Relaxed structures: R-3m KBiS2(10-14) on P3221 SiO2(10-10)

3 cells of KBiS2(10-14) on 4 of SiO2(10-10), with [12-3-1] along [1-210]; the film is strained by +1.5% and −4.1% in the plane and +0.4% along its normal. The learned potential PET-MAD placed the film on the substrate, for up to three pairs of terminations. DFT then relaxed up to 6 Å on each side of the interface, with the rest of the substrate held and the rest of the film rigid, and the same atoms of each slab alone.

The interface (21 Bi, 21 K, 120 O, 42 S and 60 Si atoms), relaxed in r2SCAN+rVV10:
264
Lattice="-9.748 0 0 -4.874 -10.7655 0 0 0 56" pbc="T T F"
O -10.149 -6.26 6.985
O -5.275 -6.26 6.985
O -5.275 -0.878 6.985
O -0.401 -0.878 6.985
Si -9.779 -7.012 8.236
Si -4.905 -7.012 8.236
Si -9.779 -1.629 8.236
Si -4.905 -1.629 8.236
O -10.487 -8.347 8.778
O -5.613 -8.347 8.778
O -10.487 -2.964 8.778
O -5.613 -2.964 8.778
O -8.673 -6.57 9.332
O -3.799 -6.57 9.332
O -8.673 -1.187 9.332
O -3.799 -1.187 9.332
O -12.494 -9.588 9.922
O -7.62 -9.588 9.922
O -7.62 -4.205 9.922
O -2.746 -4.205 9.922
Si -11.027 -8.972 10.168
Si -6.153 -8.972 10.168
Si -11.027 -3.589 10.168
Si -6.153 -3.589 10.168
Si -8.588 -5.385 10.444
Si -3.714 -5.385 10.444
Si -8.588 -0.003 10.444
Si -3.714 -0.003 10.444
O -10.067 -10.167 10.674
O -5.193 -10.167 10.674
O -10.067 -4.784 10.674
O -5.193 -4.784 10.674
O -11.06 -7.793 11.27
O -6.186 -7.793 11.27
O -6.186 -2.411 11.27
O -1.312 -2.411 11.27
O -8.052 -6.005 11.827
O -3.178 -6.005 11.827
O -8.052 -0.623 11.827
O -3.178 -0.623 11.827
Si -12.003 -7.187 12.43
Si -7.129 -7.187 12.43
Si -7.129 -1.804 12.43
Si -2.255 -1.804 12.43
O -12.946 -8.37 12.995
O -8.072 -8.37 12.995
O -8.072 -2.987 12.995
O -3.198 -2.987 12.995
O -11.078 -6.573 13.595
O -6.204 -6.573 13.595
O -6.204 -1.19 13.595
O -1.33 -1.19 13.595
O -10.093 -9.575 14.163
O -5.219 -9.575 14.163
O -10.093 -4.193 14.163
O -5.219 -4.193 14.163
Si -13.49 -8.971 14.389
Si -8.616 -8.971 14.389
Si -8.616 -3.588 14.389
Si -3.742 -3.588 14.389
Si -11.053 -5.383 14.689
Si -6.179 -5.383 14.689
Si -6.179 0 14.689
Si -1.305 0 14.689
O -12.53 -10.161 14.915
O -7.656 -10.161 14.915
O -7.656 -4.779 14.915
O -2.782 -4.779 14.915
O -8.641 -7.781 15.484
O -3.767 -7.781 15.484
O -8.641 -2.398 15.484
O -3.767 -2.398 15.484
O -10.51 -5.987 16.082
O -5.636 -5.987 16.082
O -5.636 -0.604 16.082
O -0.762 -0.604 16.082
Si -9.575 -7.177 16.65
Si -4.701 -7.177 16.65
Si -9.575 -1.794 16.65
Si -4.701 -1.794 16.65
O -10.51 -8.367 17.218
O -5.636 -8.367 17.218
O -10.51 -2.984 17.218
O -5.636 -2.984 17.218
O -8.641 -6.573 17.816
O -3.767 -6.573 17.816
O -8.641 -1.19 17.816
O -3.767 -1.19 17.816
O -12.53 -9.575 18.384
O -7.656 -9.575 18.384
O -7.656 -4.193 18.384
O -2.782 -4.193 18.384
Si -11.053 -8.971 18.61
Si -6.179 -8.971 18.61
Si -11.053 -3.588 18.61
Si -6.179 -3.588 18.61
Si -8.616 -5.383 18.91
Si -3.742 -5.383 18.91
Si -8.616 0 18.91
Si -3.742 0 18.91
O -10.093 -10.161 19.136
O -5.219 -10.161 19.136
O -10.093 -4.779 19.136
O -5.219 -4.779 19.136
O -11.078 -7.781 19.705
O -6.204 -7.781 19.705
O -6.204 -2.398 19.705
O -1.33 -2.398 19.705
O -8.073 -5.987 20.303
O -3.199 -5.987 20.303
O -8.073 -0.604 20.303
O -3.199 -0.604 20.303
Si -12.012 -7.177 20.871
Si -7.138 -7.177 20.871
Si -7.138 -1.794 20.871
Si -2.264 -1.794 20.871
O -12.947 -8.367 21.439
O -8.073 -8.367 21.439
O -8.073 -2.984 21.439
O -3.199 -2.984 21.439
O -11.078 -6.573 22.037
O -6.204 -6.573 22.037
O -6.204 -1.19 22.037
O -1.33 -1.19 22.037
O -10.093 -9.575 22.605
O -5.219 -9.575 22.605
O -10.093 -4.193 22.605
O -5.219 -4.193 22.605
Si -13.49 -8.971 22.831
Si -8.616 -8.971 22.831
Si -8.616 -3.588 22.831
Si -3.742 -3.588 22.831
Si -6.186 -10.751 23.108
Si -11.059 -10.749 23.104
Si -11.047 -5.411 23.153
Si -6.159 -5.417 23.168
O -12.54 -10.172 23.343
O -7.665 -10.166 23.348
O -7.628 -4.758 23.389
O -2.764 -4.762 23.379
O -8.612 -7.758 23.948
O -3.718 -7.746 23.947
O -8.709 -2.402 23.881
O -3.791 -2.395 23.889
O -10.603 -6.165 24.526
O -5.671 -6.144 24.547
O -5.547 -0.488 24.471
O -0.716 -0.516 24.487
Si -9.506 -1.661 25.048
Si -4.624 -1.658 25.038
Si -9.499 -7.173 25.191
Si -4.565 -7.158 25.235
O -5.704 -2.676 25.696
O -10.495 -2.654 25.845
O -8.29 -1.071 25.893
O -9.914 -8.509 26.006
O -4.941 -8.52 26.015
O -3.479 -1.058 25.976
O -8.868 -6.228 26.353
O -3.948 -6.199 26.431
O -2.975 -3.879 26.644
O -7.926 -3.938 26.717
O -11.147 -10.457 26.967
O -6.285 -10.361 27.016
Si -6.528 -3.185 26.974
Si -1.612 -3.144 27.105
Si -7.593 -0.53 27.222
Si -2.713 -0.461 27.262
Si -10.029 -9.377 27.383
Si -8.903 -5.027 27.43
Si -3.997 -4.896 27.398
Si -5.112 -9.306 27.46
O -5.508 -4.269 27.629
O -10.365 -4.289 27.77
O -13.584 -10.357 27.9
O -8.721 -10.254 27.912
O -6.987 -1.919 27.95
O -2.132 -1.85 28.007
O -10.437 -8.468 28.625
O -5.315 -8.387 28.689
S -8.282 -5.713 29.338
S -3.538 -4.882 29.489
K -6.724 -3.164 30.359
K -13.668 -10.266 30.483
Bi -9.692 -8.773 30.612
K -5.537 -7 30.576
Bi -10.796 -5.098 30.558
S -6.949 -9.992 30.833
S -10.033 -2.555 30.791
Bi -2.735 -1.567 31.028
S -5.69 -0.4 30.992
S -12.095 -7.716 31.115
S -11.041 -5.049 33.419
S -9.446 -8.655 33.739
Bi -12.007 -7.665 33.729
S -2.916 -1.561 33.722
K -6.394 -9.524 33.821
K -8.034 -5.906 33.812
K -9.578 -2.306 33.806
Bi -5.619 -0.41 33.762
S -6.557 -3.176 33.886
S -13.086 -10.307 33.962
S -5.033 -6.711 33.966
Bi -4.023 -4.152 34.001
S -12.06 -7.684 36.66
S -3.937 -4.095 36.66
S -5.561 -0.507 36.66
Bi -13.082 -10.3 36.809
K -9.021 -8.51 36.81
Bi -4.958 -6.711 36.809
K -10.646 -4.921 36.81
Bi -6.583 -3.123 36.809
K -2.522 -1.333 36.81
S -5.981 -9.332 36.962
S -7.605 -5.743 36.962
S -9.23 -2.155 36.962
S -13.038 -10.268 39.662
S -4.914 -6.68 39.662
S -6.539 -3.091 39.662
Bi -5.936 -9.296 39.811
K -11.623 -7.506 39.813
Bi -7.561 -5.708 39.811
K -3.5 -3.918 39.813
Bi -9.185 -2.119 39.811
K -5.124 -0.329 39.813
S -8.583 -8.328 39.964
S -10.208 -4.74 39.964
S -2.084 -1.151 39.964
S -5.892 -9.265 42.665
S -7.516 -5.676 42.665
S -9.141 -2.088 42.665
K -12.6 -10.091 42.815
Bi -8.538 -8.293 42.814
K -4.477 -6.503 42.815
Bi -10.163 -4.704 42.814
K -6.102 -2.914 42.815
Bi -2.039 -1.115 42.814
S -11.185 -7.325 42.967
S -3.062 -3.736 42.967
S -4.686 -0.148 42.967
S -8.5 -8.272 45.723
S -10.125 -4.684 45.723
S -2.001 -1.095 45.723
K -5.495 -9.105 45.808
K -7.119 -5.516 45.808
K -8.744 -1.928 45.808
Bi -11.083 -7.272 45.939
Bi -2.959 -3.684 45.939
Bi -4.584 -0.095 45.939
S -12.2 -9.928 46.066
S -4.077 -6.34 46.066
S -5.702 -2.751 46.066
S -11.106 -7.276 48.619
S -2.983 -3.688 48.619
S -4.607 -0.099 48.619
Bi -12.263 -9.954 48.687
Bi -4.139 -6.366 48.687
Bi -5.764 -2.777 48.687
S -5.022 -8.923 48.868
S -6.647 -5.334 48.868
S -8.272 -1.746 48.868
K -8.09 -8.105 48.975
K -9.714 -4.516 48.975
K -1.591 -0.928 48.975

The strained slab of R-3m KBiS2(10-14) alone (21 Bi, 21 K and 42 S atoms), relaxed in r2SCAN+rVV10:
84
Lattice="-9.748 0 0 -4.874 -10.7655 0 0 0 32" pbc="T T F"
K -13.543 -10.505 6.854
K -5.42 -6.915 6.851
K -7.043 -3.328 6.856
S -6.867 -9.691 6.96
S -8.492 -6.103 6.96
S -10.116 -2.515 6.96
Bi -9.379 -8.665 7.157
S -12.158 -7.747 7.21
Bi -11.004 -5.077 7.156
S -4.034 -4.159 7.211
Bi -2.88 -1.488 7.157
S -5.659 -0.57 7.211
S -9.439 -8.687 9.771
S -11.064 -5.099 9.771
S -2.94 -1.51 9.771
Bi -12.19 -7.758 9.893
Bi -4.066 -4.17 9.894
Bi -5.691 -0.581 9.894
K -6.406 -9.513 10.014
K -8.031 -5.925 10.014
K -9.656 -2.337 10.014
S -13.143 -10.346 10.092
S -5.02 -6.757 10.091
S -6.644 -3.169 10.092
S -12.077 -7.704 12.853
S -3.953 -4.115 12.853
S -5.578 -0.527 12.853
Bi -13.098 -10.32 13.002
K -9.037 -8.53 13.004
Bi -4.975 -6.731 13.002
K -10.662 -4.941 13.004
Bi -6.6 -3.143 13.002
K -2.539 -1.353 13.004
S -5.997 -9.352 13.155
S -7.622 -5.763 13.155
S -9.247 -2.175 13.155
S -13.054 -10.288 15.856
S -4.931 -6.7 15.856
S -6.556 -3.111 15.856
Bi -5.952 -9.316 16.005
K -11.639 -7.526 16.006
Bi -7.577 -5.728 16.005
K -3.516 -3.938 16.006
Bi -9.202 -2.139 16.005
K -5.141 -0.349 16.006
S -8.6 -8.348 16.158
S -10.224 -4.76 16.158
S -2.101 -1.171 16.158
S -5.908 -9.285 18.858
S -7.533 -5.696 18.858
S -9.158 -2.108 18.858
K -12.617 -10.111 19.009
Bi -8.555 -8.312 19.007
K -4.494 -6.522 19.009
Bi -10.179 -4.724 19.007
K -6.118 -2.934 19.009
Bi -2.056 -1.135 19.007
S -11.202 -7.345 19.16
S -3.078 -3.756 19.16
S -4.703 -0.168 19.16
S -8.517 -8.292 21.917
S -10.141 -4.704 21.917
S -2.018 -1.115 21.917
K -5.511 -9.125 22.002
K -7.136 -5.536 22.002
K -8.761 -1.948 22.002
Bi -11.099 -7.292 22.133
Bi -2.976 -3.704 22.133
Bi -4.601 -0.115 22.133
S -12.217 -9.948 22.26
S -4.093 -6.36 22.26
S -5.718 -2.771 22.26
S -11.122 -7.296 24.812
S -2.999 -3.708 24.812
S -4.624 -0.119 24.812
Bi -12.279 -9.974 24.881
Bi -4.156 -6.386 24.881
Bi -5.781 -2.797 24.881
S -5.039 -8.943 25.061
S -6.664 -5.354 25.061
S -8.288 -1.766 25.061
K -8.106 -8.125 25.169
K -9.731 -4.536 25.169
K -1.608 -0.948 25.169

The interface (21 Bi, 21 K, 120 O, 42 S and 60 Si atoms), relaxed in r2SCAN+rVV10:
264
Lattice="-9.748 0 0 -4.874 -10.7655 0 0 0 56" pbc="T T F"
O -8.764 -6.82 7.383
O -3.89 -6.82 7.383
O -8.764 -1.437 7.383
O -3.89 -1.437 7.383
O -11.87 -10.005 7.621
O -6.995 -10.005 7.621
O -6.995 -4.622 7.621
O -2.122 -4.622 7.621
Si -8.28 -5.601 8.172
Si -3.406 -5.601 8.172
Si -8.28 -0.218 8.172
Si -3.406 -0.218 8.172
Si -10.784 -9.182 8.39
Si -5.91 -9.182 8.39
Si -10.784 -3.799 8.39
Si -5.91 -3.799 8.39
O -9.342 -9.734 8.479
O -4.468 -9.734 8.479
O -9.342 -4.351 8.479
O -4.468 -4.351 8.479
O -11.064 -7.964 9.334
O -6.19 -7.964 9.334
O -6.19 -2.581 9.334
O -1.316 -2.581 9.334
O -7.778 -5.902 9.736
O -2.904 -5.902 9.736
O -7.778 -0.52 9.736
O -2.904 -0.52 9.736
Si -11.986 -7.179 10.432
Si -7.112 -7.179 10.432
Si -7.112 -1.796 10.432
Si -2.238 -1.796 10.432
O -12.996 -8.296 11.007
O -8.122 -8.296 11.007
O -8.122 -2.913 11.007
O -3.248 -2.913 11.007
O -11.05 -6.605 11.618
O -6.176 -6.605 11.618
O -6.176 -1.223 11.618
O -1.302 -1.223 11.618
O -10.09 -9.585 12.141
O -5.216 -9.585 12.141
O -10.09 -4.202 12.141
O -5.216 -4.202 12.141
Si -13.493 -8.963 12.386
Si -8.619 -8.963 12.386
Si -8.619 -3.581 12.386
Si -3.745 -3.581 12.386
Si -11.053 -5.383 12.687
Si -6.179 -5.383 12.687
Si -6.179 0 12.687
Si -1.305 0 12.687
O -12.53 -10.161 12.913
O -7.656 -10.161 12.913
O -7.656 -4.779 12.913
O -2.782 -4.779 12.913
O -8.641 -7.781 13.481
O -3.767 -7.781 13.481
O -8.641 -2.398 13.481
O -3.767 -2.398 13.481
O -10.51 -5.987 14.079
O -5.636 -5.987 14.079
O -5.636 -0.604 14.079
O -0.762 -0.604 14.079
Si -9.575 -7.177 14.647
Si -4.701 -7.177 14.647
Si -9.575 -1.794 14.647
Si -4.701 -1.794 14.647
O -10.51 -8.367 15.216
O -5.636 -8.367 15.216
O -10.51 -2.984 15.216
O -5.636 -2.984 15.216
O -8.641 -6.573 15.814
O -3.767 -6.573 15.814
O -8.641 -1.19 15.814
O -3.767 -1.19 15.814
O -12.53 -9.575 16.382
O -7.656 -9.575 16.382
O -7.656 -4.193 16.382
O -2.782 -4.193 16.382
Si -11.053 -8.971 16.608
Si -6.179 -8.971 16.608
Si -11.053 -3.588 16.608
Si -6.179 -3.588 16.608
Si -8.616 -5.383 16.908
Si -3.742 -5.383 16.908
Si -8.616 0 16.908
Si -3.742 0 16.908
O -10.093 -10.161 17.134
O -5.219 -10.161 17.134
O -10.093 -4.779 17.134
O -5.219 -4.779 17.134
O -11.078 -7.781 17.702
O -6.204 -7.781 17.702
O -6.204 -2.398 17.702
O -1.33 -2.398 17.702
O -8.073 -5.987 18.3
O -3.199 -5.987 18.3
O -8.073 -0.604 18.3
O -3.199 -0.604 18.3
Si -12.012 -7.177 18.869
Si -7.138 -7.177 18.869
Si -7.138 -1.794 18.869
Si -2.264 -1.794 18.869
O -12.947 -8.367 19.437
O -8.073 -8.367 19.437
O -8.073 -2.984 19.437
O -3.199 -2.984 19.437
O -11.078 -6.573 20.035
O -6.204 -6.573 20.035
O -6.204 -1.19 20.035
O -1.33 -1.19 20.035
O -10.093 -9.575 20.603
O -5.219 -9.575 20.603
O -10.093 -4.193 20.603
O -5.219 -4.193 20.603
Si -13.49 -8.971 20.829
Si -8.616 -8.971 20.829
Si -8.616 -3.588 20.829
Si -3.742 -3.588 20.829
Si -11.053 -5.383 21.129
Si -6.179 -5.383 21.129
Si -6.179 0 21.129
Si -1.305 0 21.129
O -12.53 -10.161 21.355
O -7.656 -10.161 21.355
O -7.656 -4.779 21.355
O -2.782 -4.779 21.355
O -8.641 -7.781 21.923
O -3.767 -7.781 21.923
O -8.641 -2.398 21.923
O -3.767 -2.398 21.923
O -10.538 -5.994 22.526
O -5.645 -5.991 22.521
O -0.786 -0.651 22.52
O -5.611 -0.578 22.516
Si -9.575 -7.174 23.074
Si -4.711 -7.188 23.084
Si -9.488 -1.734 23.116
Si -4.665 -1.741 23.115
O -10.479 -8.388 23.65
O -5.61 -8.393 23.663
O -10.26 -2.999 23.798
O -5.638 -2.827 23.808
O -3.747 -6.568 24.217
O -8.613 -6.5 24.17
O -3.69 -1.06 24.225
O -8.551 -1.024 24.206
O -2.739 -4.152 24.527
O -7.656 -4.151 24.895
O -7.57 -9.464 25.017
Si -11.041 -3.648 25.013
O -12.447 -9.506 25.054
Si -10.966 -8.9 25.107
Si -6.066 -8.865 25.152
Si -3.692 -5.306 25.208
Si -6.182 -3.497 25.187
Si -8.534 -10.69 25.386
Si -8.514 -5.425 25.362
Si -13.428 -10.74 25.457
O -5.136 -4.696 25.508
O -5.154 -10.105 25.642
O -10.181 -4.992 25.635
O -9.996 -10.075 25.669
O -10.842 -7.624 26.084
O -5.964 -7.57 26.096
O -1.454 -2.571 26.207
O -6.253 -2.433 26.381
O -2.864 -5.721 26.527
O -8.05 -6.145 26.681
Si -11.092 -6.202 26.812
O -8.149 -0.726 26.8
O -3.172 -0.678 26.757
Si -2.628 -2.109 27.194
Si -6.777 -6.927 27.396
Si -7.392 -2.003 27.54
O -8.392 -3.214 27.831
O -10.556 -6.07 28.233
O -7.296 -8.128 28.304
O -3.184 -2.995 28.291
S -5.708 -5.531 28.531
K -9.917 -8.777 28.877
S -6.557 -1.264 29.325
K -2.579 -5.435 29.858
Bi -8.165 -4.011 30.005
S -13.387 -8.474 30.07
Bi -6.367 -7.665 30.342
Bi -9.334 -0.121 30.44
K -3.838 -2.041 30.525
S -7.095 -10.25 30.615
S -10.476 -2.985 30.581
S -8.902 -6.509 30.702
S -7.579 -3.828 33.032
S -9.123 -0.233 33.041
K -12.615 -8.22 33.156
S -6.015 -7.458 33.278
Bi -10.258 -2.951 33.328
Bi -7.074 -10.045 33.448
Bi -8.594 -6.417 33.382
K -6.168 -1.058 33.364
S -9.595 -9.097 33.519
S -11.303 -5.452 33.526
K -4.597 -4.718 33.517
S -3.173 -1.945 33.55
S -6.973 -10.037 36.247
S -8.597 -6.449 36.247
S -10.222 -2.86 36.247
Bi -9.619 -9.065 36.396
K -5.558 -7.275 36.398
Bi -11.244 -5.476 36.396
K -7.183 -3.686 36.398
Bi -3.12 -1.888 36.396
K -8.807 -0.098 36.398
S -12.266 -8.097 36.549
S -4.143 -4.508 36.549
S -5.767 -0.92 36.549
S -9.575 -9.034 39.25
S -11.199 -5.445 39.25
S -3.076 -1.857 39.25
K -6.535 -9.86 39.401
Bi -12.221 -8.061 39.399
K -8.16 -6.271 39.401
Bi -4.098 -4.473 39.399
K -9.785 -2.683 39.401
Bi -5.722 -0.884 39.399
S -13.243 -10.682 39.552
S -5.12 -7.093 39.552
S -6.745 -3.505 39.552
S -12.177 -8.03 42.252
S -4.053 -4.441 42.252
S -5.678 -0.853 42.252
Bi -13.198 -10.646 42.401
K -9.137 -8.856 42.403
Bi -5.075 -7.057 42.401
K -10.762 -5.267 42.403
Bi -6.7 -3.469 42.401
K -2.639 -1.679 42.403
S -6.098 -9.678 42.554
S -7.722 -6.09 42.554
S -9.347 -2.501 42.554
S -13.161 -10.626 45.311
S -5.037 -7.037 45.311
S -6.662 -3.449 45.311
K -11.78 -7.87 45.396
K -3.656 -4.281 45.396
K -5.281 -0.693 45.396
Bi -5.995 -9.626 45.527
Bi -7.62 -6.037 45.527
Bi -9.245 -2.449 45.527
S -8.737 -8.693 45.654
S -10.362 -5.105 45.654
S -2.239 -1.516 45.654
S -6.018 -9.63 48.206
S -7.643 -6.041 48.206
S -9.268 -2.453 48.206
Bi -8.8 -8.719 48.275
Bi -10.424 -5.131 48.275
Bi -2.301 -1.542 48.275
S -11.307 -7.688 48.455
S -3.184 -4.099 48.455
S -4.809 -0.511 48.455
K -12.75 -10.458 48.563
K -4.627 -6.87 48.563
K -6.252 -3.281 48.563
